Relaxed crystal structures

Y2AgAl3 (Cm), relaxed in r2SCAN:
{"group": "Cm", "cell": {"a": 10.578, "b": 4.538, "c": 7.225, "beta": 132.39}, "sites": [["Y", "2a", 0, 0, 0], ["Y", "2a", 0.0728, 0, 0.5741], ["Ag", "2a", 0.3684, 0, 0.5674], ["Al", "2a", 0.3718, 0, 0.1663], ["Al", "2a", 0.6958, 0, 0.9883], ["Al", "2a", 0.6996, 0, 0.3998]]}

Y2AgAl3 (R-3m), relaxed in r2SCAN:
{"group": "R-3m", "cell": {"a": 5.604, "c": 13.431}, "sites": [["Y", "6c", 0, 0, 0.3772], ["Ag", "3a", 0, 0, 0], ["Al", "9d", 0.5, 0, 0.5]]}

Y2AgAl3 (Cm), relaxed in PBEsol:
{"group": "Cm", "cell": {"a": 10.463, "b": 4.514, "c": 7.122, "beta": 132.09}, "sites": [["Y", "2a", 0, 0, 0], ["Y", "2a", 0.0732, 0, 0.5749], ["Ag", "2a", 0.3679, 0, 0.5676], ["Al", "2a", 0.3713, 0, 0.1685], ["Al", "2a", 0.6939, 0, 0.9842], ["Al", "2a", 0.7, 0, 0.4012]]}

Hf2NiGe (P21/m), relaxed in r2SCAN:
{"group": "P2_1/m", "cell": {"a": 5.317, "b": 3.686, "c": 7.507, "beta": 109.8}, "sites": [["Hf", "2e", 0.1966, 0.25, 0.4159], ["Hf", "2e", 0.7308, 0.25, 0.9377], ["Ni", "2e", 0.1356, 0.25, 0.7952], ["Ge", "2e", 0.6313, 0.25, 0.2915]]}

Tm6Pd2Al (Immm), relaxed in r2SCAN:
{"group": "Immm", "cell": {"a": 9.268, "b": 9.501, "c": 10.098}, "sites": [["Tm", "8l", 0, 0.3051, 0.2376], ["Tm", "8m", 0.2018, 0, 0.1713], ["Tm", "8n", 0.2863, 0.3193, 0], ["Pd", "4g", 0, 0.16, 0], ["Pd", "4i", 0, 0, 0.3651], ["Al", "2b", 0, 0.5, 0.5], ["Al", "2d", 0.5, 0, 0.5]]}

Ac2Hg5 (Ibam), relaxed in r2SCAN:
{"group": "Ibam", "cell": {"a": 7.723, "b": 14.625, "c": 7.13}, "sites": [["Ac", "8j", 0.1969, 0.3874, 0], ["Hg", "4a", 0, 0, 0.25], ["Hg", "8g", 0, 0.2258, 0.25], ["Hg", "8j", 0.2326, 0.6176, 0]]}

Ac2Hg5 (Cmcm), relaxed in r2SCAN:
{"group": "Cmcm", "cell": {"a": 5.107, "b": 20.385, "c": 7.621}, "sites": [["Ac", "4c", 0, -0.0181, 0.25], ["Ac", "4c", 0, 0.7198, 0.25], ["Hg", "8f", 0, 0.5693, 0.0492], ["Hg", "8f", 0, 0.1492, 0.0321], ["Hg", "4c", 0, 0.3301, 0.25]]}

AcHg2 (P6/mmm), relaxed in r2SCAN:
{"group": "P6/mmm", "cell": {"a": 5.047, "c": 3.968}, "sites": [["Ac", "1a", 0, 0, 0], ["Hg", "2d", "1/3", "2/3", 0.5]]}

Sr3Pt3Si (C2/m), relaxed in r2SCAN:
{"group": "C2/m", "cell": {"a": 11.326, "b": 4.342, "c": 15.155, "beta": 109.59}, "sites": [["Sr", "4i", 0.0101, 0, 0.3836], ["Sr", "4i", 0.1033, 0, 0.9243], ["Sr", "4i", 0.242, 0, 0.2235], ["Pt", "4i", 0.2971, 0, 0.4553], ["Pt", "4i", 0.3933, 0, 0.9216], ["Pt", "4i", 0.4405, 0, 0.7535], ["Si", "4i", 0.2718, 0, 0.6083]]}

Sr3Pt3Si (Pmmn), relaxed in r2SCAN:
{"group": "Pmmn", "origin": 2, "cell": {"a": 4.592, "b": 10.182, "c": 7.916}, "sites": [["Sr", "2a", 0.25, 0.25, 0.1443], ["Sr", "4e", 0.25, 0.0561, 0.6724], ["Pt", "2b", 0.25, 0.75, 0.4825], ["Pt", "4e", 0.25, 0.5586, 0.0437], ["Si", "2b", 0.25, 0.75, 0.1886]]}
